Relaxed point defects in ZrW2O8 (P213)

Each is one defect in a periodic cell, named by the atoms that it adds and removes. Nearby atoms may have rearranged, and its site needn't be the most stable one. Unless it was free, the lattice is the bulk crystal's, which may come from another functional.

One interstitial P atom (O64PW16Zr8, atomic moments summing to 0.6 μB), loosely relaxed in r2SCAN:
89
Lattice="9.2094 9.2094 0 9.2094 0 -9.2094 0 9.2094 -9.2094" pbc="T T T"
O 16.541 16.715 -18.075
O 11.946 13.569 -16.792
O 14.121 15.562 -16.798
Zr 16.055 16.104 -16.155
Zr 11.712 11.568 -15.999
O 10.807 9.685 -15.674
O 8.747 7.371 -15.563
O 15.449 18.032 -15.542
O 13.303 12.648 -14.836
W 9.976 8.423 -14.699
O 10.733 12.101 -14.214
O 15.414 15.46 -14.245
O 8.93 9.354 -13.7
O 6.42 10.948 -13.518
O 15.549 10.86 -13.518
P 13.012 13.456 -13.545
O 10.994 7.608 -13.423
W 14.792 14.842 -12.692
W 10.644 12.584 -12.461
O 10.917 5.028 -12.069
O 18.149 12.015 -12.149
O 8.917 12.122 -12.128
O 15.741 13.446 -12.08
O 10.685 14.309 -11.876
O 13.405 15.582 -11.822
O 6.825 6.933 -11.575
Zr 11.542 6.997 -11.569
Zr 7.008 11.549 -11.567
Zr 16.189 11.457 -11.593
O 11.595 11.537 -11.44
Zr 11.423 16.186 -11.364
O 12.137 8.916 -11.078
O 16.614 9.514 -11.015
O 5.094 11.008 -11.002
O 14.223 11.211 -10.999
O 9.579 7.503 -10.901
O 2.854 8.87 -10.948
O 7.62 9.62 -10.891
O 9.513 16.739 -10.8
W 7.888 7.901 -10.538
W 12.995 10.191 -10.109
W 3.864 10.094 -10.035
O 7.489 2.795 -9.689
O 11.987 6.453 -9.599
O 7.426 12.138 -9.638
O 9.398 4.726 -9.436
O 12.028 15.564 -9.443
O 9.329 14.028 -9.179
O 4.883 9.051 -9.12
O 14.035 9.219 -9.145
O 7.553 7.527 -8.83
O 12 11 -8.814
O 3.024 11.042 -8.747
W 8.475 3.682 -8.428
W 8.321 12.96 -8.291
W 12.375 6.055 -7.896
W 3.247 6.02 -7.737
O 9.749 2.73 -7.597
O 4.99 6.384 -7.458
O 7.576 4.921 -7.415
O 9.563 11.961 -7.409
O 12.099 13.509 -7.371
O 7.394 14.174 -7.294
O 7.05 2.288 -7.061
O 6.794 11.548 -7.088
Zr 7.008 6.805 -6.899
Zr 11.518 11.531 -6.883
O 11.469 7.075 -6.81
O 2.245 7.039 -6.744
O 6.59 8.793 -6.369
O 10.92 9.64 -6.352
O 4.212 10.313 -6.37
O 13.504 11.019 -6.333
O 8.905 7.261 -6.241
W 6.007 1.369 -6.014
W 5.966 10.43 -6.03
W 10.112 8.32 -5.386
O 6.476 6.279 -5
O 11.067 12.149 -4.914
O 4.425 4.489 -4.739
O 9.078 9.247 -4.37
O 11.147 7.489 -4.136
W 5.449 5.458 -3.757
W 1.444 3.282 -3.205
O 4.234 6.504 -2.896
O 6.305 4.208 -2.766
O 6.846 6.772 -2.395
O 2.462 2.319 -2.173
W 7.763 7.822 -1.363

One interstitial P atom (O64PW16Zr8, charge +2, atomic moments summing to 0.9 μB), loosely relaxed in r2SCAN:
89
Lattice="9.2094 9.2094 0 9.2094 0 -9.2094 0 9.2094 -9.2094" pbc="T T T"
O 16.653 16.674 -18.124
O 14.141 15.55 -16.765
O 12.074 13.474 -16.59
Zr 16.085 16.132 -16.177
Zr 11.481 11.497 -16.092
O 15.48 18.071 -15.702
O 8.776 7.326 -15.506
O 10.718 9.686 -15.416
O 13.367 10.878 -15.304
W 9.975 8.29 -14.533
O 15.533 15.518 -14.315
O 10.93 12.215 -14.145
O 13.585 13.598 -14.029
O 6.522 10.931 -13.687
O 11.068 7.387 -13.388
O 8.92 9.045 -13.387
O 15.599 10.799 -13.44
W 14.616 14.578 -13.067
W 10.617 12.439 -12.409
O 18.12 12.084 -12.143
O 15.562 13.345 -12.143
O 13.432 15.531 -12.069
O 11.022 4.881 -11.957
O 8.942 11.888 -12.041
O 10.852 14.177 -11.978
O 6.914 6.723 -11.795
Zr 6.889 11.574 -11.811
Zr 11.605 6.899 -11.469
O 11.713 11.452 -11.488
Zr 16.154 11.49 -11.521
Zr 11.55 16.065 -11.498
O 5.019 11.209 -11.264
O 12.095 8.818 -10.97
O 9.592 7.376 -10.94
O 16.819 9.585 -10.928
O 14.269 11.015 -10.887
O 3.261 8.697 -10.835
O 9.665 16.722 -10.837
W 7.863 7.668 -10.711
O 7.312 9.496 -10.714
W 3.712 10.308 -10.26
W 12.954 10.114 -10.018
O 7.423 2.999 -9.693
O 7.159 11.618 -9.55
O 8.876 13.654 -9.608
O 11.995 6.294 -9.5
O 11.956 15.46 -9.507
O 9.382 4.851 -9.314
O 7.395 7.261 -9.051
O 5.324 9.85 -9.087
P 6.863 10.035 -9.066
O 13.892 9.166 -8.936
O 11.944 11.066 -8.826
O 2.937 10.957 -8.706
W 8.383 3.807 -8.386
W 8.161 12.816 -8.298
W 12.4 5.98 -7.78
W 3.2 6.056 -7.785
O 4.932 6.49 -7.566
O 9.6 2.768 -7.543
O 9.561 12.117 -7.446
O 7.45 14.171 -7.385
O 7.479 4.99 -7.331
O 12.101 13.565 -7.29
O 6.951 2.349 -7.215
O 6.834 11.585 -7.002
Zr 6.917 6.893 -6.93
Zr 11.533 11.583 -6.897
O 11.444 7.019 -6.751
O 2.216 7.121 -6.822
O 8.799 7.458 -6.366
O 6.214 8.845 -6.373
O 10.905 9.679 -6.439
O 13.464 11.031 -6.352
W 5.98 1.38 -6.163
W 5.889 10.536 -5.914
W 10.072 8.402 -5.451
O 6.41 6.36 -5.047
O 11.033 12.102 -4.886
O 4.56 4.423 -4.558
O 9.067 9.383 -4.464
O 11.067 7.595 -4.138
W 5.563 5.513 -3.692
W 1.431 3.2 -3.175
O 4.323 6.473 -2.783
O 6.581 4.311 -2.737
O 6.968 6.897 -2.486
O 2.347 2.078 -2.114
W 7.922 7.856 -1.388

One interstitial P atom (O64PW16Zr8, charge +4, atomic moments summing to 0.9 μB), loosely relaxed in r2SCAN:
89
Lattice="9.2094 9.2094 0 9.2094 0 -9.2094 0 9.2094 -9.2094" pbc="T T T"
O 16.656 16.786 -18.254
O 12.59 13.508 -16.336
Zr 16.297 16.275 -16.313
Zr 10.883 11.613 -16.24
O 8.91 7.481 -15.646
O 11.096 9.678 -15.586
O 15.605 18.186 -15.645
P 13.72 12.88 -15.407
O 13.198 11.435 -15.226
W 10.179 8.394 -14.686
O 15.711 15.578 -14.386
O 10.781 12.472 -14.321
O 13.819 13.732 -14.177
O 9.166 9.335 -13.674
O 6.402 10.987 -13.518
O 11.097 7.443 -13.423
W 14.981 14.916 -12.905
W 10.62 12.634 -12.522
O 15.652 13.408 -12.259
O 13.462 15.596 -12.268
O 8.956 12.137 -12.064
Zr 16.187 11.372 -11.992
O 10.922 14.344 -12.033
O 11.041 4.885 -11.92
O 6.846 6.816 -11.739
O 11.731 11.589 -11.693
Zr 7.016 11.563 -11.573
Zr 11.62 6.928 -11.546
Zr 11.603 16.262 -11.474
O 16.73 9.571 -11.16
O 14.356 11.072 -11.108
O 12.149 8.85 -11.002
O 7.607 9.561 -11.002
O 9.575 7.407 -10.871
O 9.693 16.794 -10.898
O 5.158 11.165 -10.738
W 7.883 7.849 -10.637
O 3.371 8.758 -10.48
W 13.079 10.171 -10.144
O 7.68 2.927 -9.814
W 3.87 10.339 -9.771
O 7.555 12.27 -9.591
O 11.976 15.402 -9.588
O 12.014 6.304 -9.478
O 14.083 9.234 -9.123
O 7.428 7.572 -8.952
O 12.111 11.078 -8.877
O 2.615 11.236 -8.81
O 4.886 10.019 -8.306
W 8.194 3.338 -8.182
O 9.914 3.935 -8.224
W 3.27 5.995 -7.872
W 7.867 12.536 -7.873
W 12.51 6.135 -7.793
O 5.004 6.417 -7.706
O 7.498 4.944 -7.644
O 14.186 6.629 -7.589
O 9.608 12.309 -7.639
O 7.649 14.312 -7.562
O 12.207 13.508 -7.347
O 8.936 1.893 -7.224
O 6.533 2.593 -7.153
O 7.407 10.826 -7.192
Zr 6.953 6.755 -6.957
Zr 11.52 11.577 -6.96
O 5.798 12.643 -6.979
O 2.33 7.064 -6.868
O 11.508 7.109 -6.785
O 10.67 9.753 -6.499
W 5.774 10.34 -6.388
O 8.791 7.398 -6.283
O 5.993 8.62 -6.235
O 13.322 10.766 -6.168
W 5.877 1.416 -5.996
W 9.964 8.491 -5.405
O 6.438 6.094 -5.132
O 11.084 12.14 -4.946
O 6.326 10.927 -4.673
O 4.426 4.349 -4.569
O 8.904 9.404 -4.417
O 11.089 7.788 -4.128
W 5.488 5.407 -3.742
W 1.55 3.17 -3.198
O 9.018 12.002 -2.988
O 4.319 6.481 -2.84
O 6.412 4.228 -2.721
O 7.036 6.82 -2.583
O 2.552 2.082 -2.224
W 7.922 7.883 -1.54
